Relaxed crystal structures

Mg4As2Te (Fd-3m), relaxed in r2SCAN:
{"group": "Fd-3m", "origin": 2, "cell": {"a": 11.381}, "sites": [["Te", "8a", 0.125, 0.125, 0.125], ["As", "16d", 0.5, 0.5, 0.5], ["Mg", "32e", 0.2701, 0.2701, 0.2701]]}

Mg4As2Te (I-4m2), relaxed in r2SCAN:
{"group": "I-4m2", "cell": {"a": 4.387, "c": 19.327}, "sites": [["Te", "2a", 0, 0, 0], ["As", "4e", 0, 0, 0.3284], ["Mg", "2c", 0, 0.5, 0.25], ["Mg", "2d", 0, 0.5, 0.75], ["Mg", "4f", 0, 0.5, 0.0873]]}

Mg3Al2As4 (P-42m), relaxed in r2SCAN:
{"group": "P-42m", "cell": {"a": 5.921, "c": 5.969}, "sites": [["Mg", "1a", 0, 0, 0], ["Mg", "2e", 0.5, 0, 0], ["Al", "1b", 0.5, 0.5, 0.5], ["Al", "1c", 0, 0, 0.5], ["As", "4n", 0.2475, 0.2475, 0.2659]]}

Mg4As2Te (R-3m), relaxed in r2SCAN:
{"group": "R-3m", "cell": {"a": 4.437, "c": 33.614}, "sites": [["Te", "3a", 0, 0, 0], ["As", "6c", 0, 0, 0.2147], ["Mg", "6c", 0, 0, 0.2869], ["Mg", "6c", 0, 0, 0.1331]]}

Mg4As2Te (P63/mmc), relaxed in r2SCAN:
{"group": "P6_3/mmc", "cell": {"a": 4.245, "c": 20.324}, "sites": [["Te", "2d", "1/3", "2/3", 0.75], ["As", "4f", "1/3", "2/3", 0.0888], ["Mg", "4f", "1/3", "2/3", 0.9531], ["Mg", "4e", 0, 0, 0.1654]]}

Sr2Mg7As6 (P-31m), relaxed in r2SCAN:
{"group": "P-31m", "cell": {"a": 7.57, "c": 7.231}, "sites": [["Mg", "1a", 0, 0, 0], ["Sr", "2c", "1/3", "2/3", 0], ["As", "6k", 0.3269, 0, 0.255], ["Mg", "6k", 0.3318, 0, 0.6318]]}

SrMg2As2 (Pnma), relaxed in r2SCAN:
{"group": "Pnma", "cell": {"a": 10.546, "b": 4.291, "c": 11.057}, "sites": [["Sr", "4c", 0.2601, 0.25, 0.3191], ["Mg", "4c", 0.0473, 0.25, 0.6007], ["Mg", "4c", 0.0908, 0.25, 0.0534], ["As", "4c", 0.4918, 0.25, 0.669], ["As", "4c", 0.3333, 0.25, 0.0264]]}

SrMg2As2 (P63/mmc), relaxed in r2SCAN:
{"group": "P6_3/mmc", "cell": {"a": 4.385, "c": 15.126}, "sites": [["Sr", "2b", 0, 0, 0.25], ["As", "4f", "1/3", "2/3", 0.117], ["Mg", "4f", "1/3", "2/3", 0.9373]]}
